Relaxed crystal structures

KCuSc2Te4 (R3m), relaxed in r2SCAN+rVV10:
{"group": "R3m", "cell": {"a": 4.22, "c": 44.962}, "sites": [["K", "3a", 0, 0, 0], ["Te", "3a", 0, 0, 0.3859], ["Sc", "3a", 0, 0, 0.7562], ["Te", "3a", 0, 0, 0.125], ["Cu", "3a", 0, 0, 0.1811], ["Te", "3a", 0, 0, 0.8691], ["Sc", "3a", 0, 0, 0.2424], ["Te", "3a", 0, 0, 0.6111]]}

KY2CuTe4 (R3m), relaxed in r2SCAN+rVV10:
{"group": "R3m", "cell": {"a": 4.373, "c": 45.924}, "sites": [["K", "3a", 0, 0, 0], ["Te", "3a", 0, 0, 0.3831], ["Y", "3a", 0, 0, 0.7552], ["Te", "3a", 0, 0, 0.1256], ["Cu", "3a", 0, 0, 0.1807], ["Te", "3a", 0, 0, 0.8674], ["Y", "3a", 0, 0, 0.2431], ["Te", "3a", 0, 0, 0.6134]]}

KCu5Te3 (P3m1), relaxed in r2SCAN+rVV10:
{"group": "P3m1", "cell": {"a": 4.247, "c": 12.413}, "sites": [["K", "1a", 0, 0, 0], ["Te", "1b", "1/3", "2/3", 0.2057], ["Te", "1a", 0, 0, 0.5204], ["Te", "1c", "2/3", "1/3", 0.8098], ["Cu", "1a", 0, 0, 0.3154], ["Cu", "1b", "1/3", "2/3", 0.4205], ["Cu", "1c", "2/3", "1/3", 0.2983], ["Cu", "1c", "2/3", "1/3", 0.6075], ["Cu", "1a", 0, 0, 0.7381]]}

KCu4Te3 (P4/mmm), relaxed in r2SCAN+rVV10:
{"group": "P4/mmm", "cell": {"a": 4.102, "c": 10.754}, "sites": [["K", "1a", 0, 0, 0], ["Te", "1b", 0, 0, 0.5], ["Te", "2h", 0.5, 0.5, 0.1963], ["Cu", "4i", 0, 0.5, 0.3409]]}

KCu5Te4 (I4mm), relaxed in r2SCAN+rVV10:
{"group": "I4mm", "cell": {"a": 4.05, "c": 26.994}, "sites": [["K", "2a", 0, 0, 0], ["Te", "2a", 0, 0, 0.5796], ["Cu", "4b", 0, 0.5, 0.1417], ["Te", "2a", 0, 0, 0.2059], ["Cu", "2a", 0, 0, 0.7031], ["Te", "2a", 0, 0, 0.8008], ["Cu", "4b", 0, 0.5, 0.3596], ["Te", "2a", 0, 0, 0.4201]]}

KBi2CuTe4 (P2/m), relaxed in r2SCAN:
{"group": "P2/m", "cell": {"a": 7.869, "b": 4.472, "c": 15.749, "beta": 101.59}, "sites": [["K", "1c", 0, 0, 0.5], ["K", "1h", 0.5, 0.5, 0.5], ["Cu", "2m", 0.1442, 0, 0.0547], ["Te", "2m", 0.8482, 0, 0.11], ["Te", "2n", 0.3286, 0.5, 0.1082], ["Bi", "2m", 0.5406, 0, 0.2379], ["Bi", "2n", 0.0524, 0.5, 0.2216], ["Te", "2m", 0.2702, 0, 0.3462], ["Te", "2n", 0.7656, 0.5, 0.3439]]}

KBi2CuTe4 (P2/m), relaxed in r2SCAN+rVV10:
{"group": "P2/m", "cell": {"a": 7.764, "b": 4.436, "c": 15.628, "beta": 101.41}, "sites": [["K", "1c", 0, 0, 0.5], ["K", "1h", 0.5, 0.5, 0.5], ["Cu", "2m", 0.1458, 0, 0.056], ["Te", "2m", 0.8446, 0, 0.1092], ["Te", "2n", 0.3349, 0.5, 0.1061], ["Bi", "2m", 0.5429, 0, 0.2374], ["Bi", "2n", 0.0534, 0.5, 0.2212], ["Te", "2m", 0.2693, 0, 0.347], ["Te", "2n", 0.7693, 0.5, 0.3451]]}

KY2CuTe4 (P2/m), relaxed in r2SCAN:
{"group": "P2/m", "cell": {"a": 7.632, "b": 4.403, "c": 15.362, "beta": 100.04}, "sites": [["K", "1c", 0, 0, 0.5], ["K", "1h", 0.5, 0.5, 0.5], ["Cu", "2m", 0.1796, 0, 0.0657], ["Te", "2m", 0.8623, 0, 0.1097], ["Te", "2n", 0.364, 0.5, 0.1068], ["Y", "2m", 0.5667, 0, 0.2276], ["Y", "2n", 0.0735, 0.5, 0.2238], ["Te", "2m", 0.2774, 0, 0.3426], ["Te", "2n", 0.7781, 0.5, 0.3405]]}

KLa2CuTe4 (P2/m), relaxed in r2SCAN:
{"group": "P2/m", "cell": {"a": 8.032, "b": 4.582, "c": 15.487, "beta": 100.07}, "sites": [["K", "1c", 0, 0, 0.5], ["K", "1h", 0.5, 0.5, 0.5], ["Cu", "2m", 0.183, 0, 0.0684], ["Te", "2m", 0.8739, 0, 0.1073], ["Te", "2n", 0.353, 0.5, 0.1043], ["La", "2m", 0.5684, 0, 0.2244], ["La", "2n", 0.0745, 0.5, 0.2296], ["Te", "2m", 0.2854, 0, 0.3492], ["Te", "2n", 0.775, 0.5, 0.3451]]}

KCuSc2Te4 (P2/m), relaxed in r2SCAN:
{"group": "P2/m", "cell": {"a": 7.34, "b": 4.233, "c": 15.18, "beta": 100.15}, "sites": [["K", "1c", 0, 0, 0.5], ["K", "1h", 0.5, 0.5, 0.5], ["Cu", "2m", 0.1673, 0, 0.0577], ["Te", "2m", 0.8552, 0, 0.1156], ["Te", "2n", 0.3653, 0.5, 0.111], ["Sc", "2m", 0.5604, 0, 0.2289], ["Sc", "2n", 0.0722, 0.5, 0.2207], ["Te", "2m", 0.2711, 0, 0.3358], ["Te", "2n", 0.7749, 0.5, 0.3339]]}

KCuSc2Te4 (P2/m), relaxed in r2SCAN+rVV10:
{"group": "P2/m", "cell": {"a": 7.288, "b": 4.207, "c": 15.073, "beta": 100.11}, "sites": [["K", "1c", 0, 0, 0.5], ["K", "1h", 0.5, 0.5, 0.5], ["Cu", "2m", 0.168, 0, 0.0589], ["Te", "2m", 0.8536, 0, 0.115], ["Te", "2n", 0.3682, 0.5, 0.1097], ["Sc", "2m", 0.5611, 0, 0.2291], ["Sc", "2n", 0.0731, 0.5, 0.2203], ["Te", "2m", 0.2713, 0, 0.3365], ["Te", "2n", 0.7763, 0.5, 0.3349]]}

KCuSc2Te4 (Cmcm), relaxed in r2SCAN+rVV10:
{"group": "Cmcm", "cell": {"a": 4.204, "b": 14.384, "c": 14.868}, "sites": [["K", "4c", 0, 0.1196, 0.25], ["Cu", "4c", 0, 0.8385, 0.25], ["Sc", "8f", 0, 0.3677, 0.0676], ["Te", "8f", 0, 0.2651, 0.6074], ["Te", "4c", 0, 0.4405, 0.25], ["Te", "4a", 0, 0, 0]]}

KCuSc2Te4 (P2/m), relaxed in r2SCAN+rVV10:
{"group": "P2/m", "cell": {"a": 7.275, "b": 4.215, "c": 15.311, "beta": 100.25}, "sites": [["K", "1c", 0, 0, 0.5], ["K", "1h", 0.5, 0.5, 0.5], ["Cu", "2m", 0.1673, 0, 0.0498], ["Te", "2m", 0.8564, 0, 0.119], ["Te", "2n", 0.3557, 0.5, 0.1158], ["Sc", "2m", 0.2314, 0, 0.2341], ["Sc", "2n", 0.7305, 0.5, 0.2266], ["Te", "2m", 0.6082, 0, 0.3363], ["Te", "2n", 0.1032, 0.5, 0.3403]]}
